Relaxed point defects in MgSnCa2Te4 (R-3m)

Each is one defect in a periodic cell, named by the atoms that it adds and removes. Nearby atoms may have rearranged, and its site needn't be the most stable one. Unless it was free, the lattice is the bulk crystal's, which may come from another functional.

One interstitial H atom (Ca14HMg7Sn7Te28, charge +1), loosely relaxed in r2SCAN+rVV10:
57
Lattice="-11.0112 -3.8144 0 -8.8089 7.6288 0 -2.2022 -1.2715 -14.5713" pbc="T T T"
Te -13.24 -2.509 -12.991
Te -8.781 -2.503 -13.004
Te -19.844 1.285 -12.961
Te -15.436 1.285 -12.959
Te -11.019 1.255 -12.97
Te -6.628 1.299 -12.973
Te -13.223 5.094 -12.953
Ca -10.978 -3.718 -11.231
Ca -17.634 0.019 -11.079
Ca -13.231 0.021 -11.08
Ca -8.794 0.01 -11.065
Ca -4.415 0.053 -11.146
Ca -15.437 3.826 -11.081
Ca -11.018 3.768 -11.116
H -20.279 2.755 -9.272
Te -15.423 -1.271 -9.196
Te -11.025 -1.272 -9.214
Te -6.549 -1.271 -9.196
Te -8.816 2.549 -9.185
Te -17.711 2.571 -9.215
Te -13.242 2.559 -9.195
Te -11.011 6.325 -9.183
Sn -8.85 -2.524 -7.331
Sn -6.617 1.233 -7.332
Sn -15.425 1.259 -7.336
Sn -11.011 1.263 -7.347
Sn -13.239 -2.474 -7.238
Sn -13.31 5.014 -7.145
Sn -8.742 4.958 -7.078
Te -11.012 -3.807 -5.399
Te -13.257 0.009 -5.422
Te -8.826 0.005 -5.415
Te -4.412 0.003 -5.402
Te -15.438 3.815 -5.403
Te -11.036 3.793 -5.378
Te -6.598 3.8 -5.367
Ca -11.021 -1.261 -3.521
Ca -6.626 -1.257 -3.515
Ca -13.237 2.54 -3.492
Ca -8.828 2.523 -3.497
Ca -4.4 2.531 -3.489
Ca -17.649 2.552 -3.491
Ca -11.019 6.365 -3.512
Te -8.814 -2.532 -1.634
Te -15.438 1.282 -1.643
Te -11.027 1.278 -1.638
Te -6.607 1.285 -1.644
Te -2.201 1.281 -1.638
Te -13.217 5.097 -1.646
Te -8.823 5.084 -1.636
Mg -13.239 0.028 -0.027
Mg -8.811 0.019 -0.046
Mg -4.39 0.02 -0.034
Mg -0.013 -0.002 -0.019
Mg -15.416 3.826 -0.024
Mg -11.029 3.821 -0.014
Mg -6.63 3.822 -0.022

One interstitial H atom (Ca14HMg7Sn7Te28, atomic moments summing to 0.5 μB), loosely relaxed in r2SCAN+rVV10:
57
Lattice="-11.0112 -3.8144 0 -8.8089 7.6288 0 -2.2022 -1.2715 -14.5713" pbc="T T T"
Te -13.254 -2.531 -12.98
Te -8.801 -2.522 -12.984
Te -19.834 1.27 -12.959
Te -15.439 1.275 -12.961
Te -11.033 1.274 -12.966
Te -6.627 1.277 -12.959
Te -13.229 5.085 -12.955
Ca -11.011 -3.761 -11.165
Ca -17.624 0.002 -11.06
Ca -13.231 0.003 -11.073
Ca -8.831 0.016 -11.071
Ca -4.417 -0.001 -11.065
Ca -15.429 3.815 -11.071
Ca -11.017 3.818 -11.072
H -19.952 2.98 -9.314
Te -15.422 -1.28 -9.19
Te -11.034 -1.268 -9.205
Te -6.65 -1.274 -9.199
Te -17.57 2.525 -9.162
Te -13.21 2.545 -9.206
Te -8.817 2.551 -9.186
Te -11.077 6.328 -9.141
Sn -8.846 -2.555 -7.298
Sn -13.239 -2.528 -7.283
Sn -15.401 1.298 -7.341
Sn -11.022 1.261 -7.307
Sn -6.623 1.27 -7.296
Sn -13.281 5.107 -7.347
Sn -8.809 5.03 -7.2
Te -11.04 -3.822 -5.389
Te -13.216 -0.005 -5.389
Te -8.827 -0.003 -5.4
Te -4.43 -0.004 -5.402
Te -15.461 3.803 -5.39
Te -11.044 3.814 -5.411
Te -6.62 3.812 -5.399
Ca -11.026 -1.271 -3.518
Ca -6.629 -1.28 -3.524
Ca -17.645 2.543 -3.517
Ca -13.244 2.541 -3.527
Ca -8.836 2.542 -3.529
Ca -4.414 2.539 -3.526
Ca -11.037 6.35 -3.525
Te -8.822 -2.54 -1.625
Te -15.435 1.271 -1.634
Te -11.029 1.28 -1.637
Te -6.619 1.28 -1.646
Te -2.218 1.27 -1.636
Te -13.224 5.087 -1.637
Te -8.825 5.084 -1.634
Mg -13.243 0.009 -0.019
Mg -8.824 0.015 -0.028
Mg -4.409 0.014 -0.02
Mg -0.019 -0.006 -0.013
Mg -15.427 3.818 -0.017
Mg -11.029 3.818 -0.013
Mg -6.624 3.81 -0.013

One interstitial H atom (Ca32HMg16Sn16Te64, charge -1), relaxed in r2SCAN+rVV10:
129
Lattice="-17.6179 0 0 -8.8089 -15.2575 0 -8.8089 5.0858 14.5713" pbc="T T T"
Mg -22.023 -15.222 0.044
Mg -13.218 -7.63 0.014
Mg -15.45 -3.829 0.045
Mg -10.985 -3.833 0.044
Mg -17.623 0.004 0.015
Mg -8.809 0.001 0.014
Mg -22.023 -7.628 0.158
Te -19.695 -8.973 1.503
Te -6.735 -8.973 1.504
Te -4.407 -4.942 1.505
Te -22.024 -12.658 1.647
Te -17.612 -12.726 1.62
Te -13.218 -12.716 1.617
Te -8.819 -12.724 1.62
Te -15.407 -8.904 1.621
Te -11.028 -8.904 1.619
Te -17.672 -5.116 1.649
Te -13.218 -5.093 1.639
Te -8.762 -5.119 1.649
Te -15.423 -1.27 1.639
Te -11.01 -1.272 1.639
Te -6.614 -1.262 1.62
Te -2.202 -1.261 1.62
H -22.023 -7.636 2.922
Ca -24.217 -13.96 3.517
Ca -19.831 -13.961 3.516
Ca -15.416 -13.987 3.513
Ca -11.016 -13.986 3.513
Ca -17.606 -10.183 3.519
Ca -13.216 -10.175 3.514
Ca -8.826 -10.18 3.519
Ca -22.024 -9.841 3.453
Ca -23.938 -6.526 3.454
Ca -20.108 -6.526 3.454
Ca -15.446 -6.365 3.518
Ca -10.986 -6.365 3.516
Ca -17.638 -2.566 3.516
Ca -8.793 -2.567 3.517
Ca -13.216 -2.544 3.52
Ca -4.406 -2.526 3.519
Te -24.198 -11.394 5.371
Te -19.854 -11.398 5.371
Te -15.414 -11.448 5.394
Te -11.021 -11.447 5.393
Te -17.68 -7.629 5.372
Te -13.218 -7.629 5.388
Te -8.755 -7.626 5.373
Te -19.847 -3.864 5.371
Te -6.582 -3.864 5.371
Te -15.424 -3.818 5.393
Te -11.01 -3.819 5.393
Te -17.619 0 5.384
Te -13.217 0.005 5.393
Te -8.813 -0.003 5.385
Te -4.406 0.007 5.394
Te -22.025 -7.626 5.751
Sn -26.408 -12.694 7.266
Sn -22.027 -12.689 7.257
Sn -17.643 -12.697 7.267
Sn -28.607 -8.891 7.267
Sn -15.447 -8.892 7.268
Sn -17.641 -5.097 7.255
Sn -13.217 -5.092 7.292
Sn -8.79 -5.095 7.255
Sn -24.221 -1.297 7.267
Sn -19.826 -1.298 7.266
Sn -15.424 -1.266 7.29
Sn -11.009 -1.268 7.29
Sn -22.025 2.544 7.31
Sn -24.25 -8.909 7.367
Sn -19.803 -8.914 7.367
Sn -22.024 -5.058 7.368
Te -30.834 -10.16 9.168
Te -26.482 -10.199 9.222
Te -22.027 -10.185 9.213
Te -17.571 -10.2 9.221
Te -28.629 -6.357 9.171
Te -15.422 -6.359 9.171
Te -24.24 -6.346 9.21
Te -19.809 -6.348 9.21
Te -26.426 -2.54 9.17
Te -22.023 -2.475 9.223
Te -17.624 -2.541 9.171
Te -13.216 -2.539 9.171
Te -24.236 1.269 9.168
Te -19.815 1.271 9.167
Te -15.421 1.278 9.171
Te -11.013 1.278 9.171
Ca -30.835 -7.622 11.057
Ca -26.442 -7.636 11.064
Ca -22.026 -7.624 11.071
Ca -17.61 -7.637 11.064
Ca -28.629 -3.811 11.059
Ca -24.223 -3.793 11.063
Ca -19.827 -3.795 11.064
Ca -15.421 -3.813 11.059
Ca -26.432 0.002 11.056
Ca -22.025 0.048 11.073
Ca -17.62 0.002 11.055
Ca -13.218 0.007 11.059
Ca -24.193 3.798 11.071
Ca -19.861 3.798 11.072
Ca -15.436 3.813 11.066
Ca -11 3.813 11.066
Te -30.833 -5.076 12.934
Te -26.404 -5.095 12.917
Te -17.644 -5.097 12.917
Te -28.634 -1.268 12.933
Te -15.416 -1.27 12.934
Te -13.217 2.575 12.917
Te -33.028 -8.91 12.956
Te -28.637 -8.91 12.957
Te -24.232 -8.897 12.953
Te -19.82 -8.897 12.953
Te -22.026 -5.077 12.952
Te -24.218 -1.252 12.958
Te -19.831 -1.255 12.956
Te -26.414 2.549 12.957
Te -22.026 2.548 12.998
Te -17.637 2.546 12.957
Mg -28.631 -6.385 14.544
Mg -15.415 -6.386 14.545
Mg -26.404 -2.523 14.545
Mg -17.647 -2.528 14.544
Mg -15.446 1.283 14.546
Mg -10.99 1.287 14.545
Mg -24.232 -6.352 14.565
Mg -19.819 -6.353 14.566
Mg -13.217 5.082 14.565
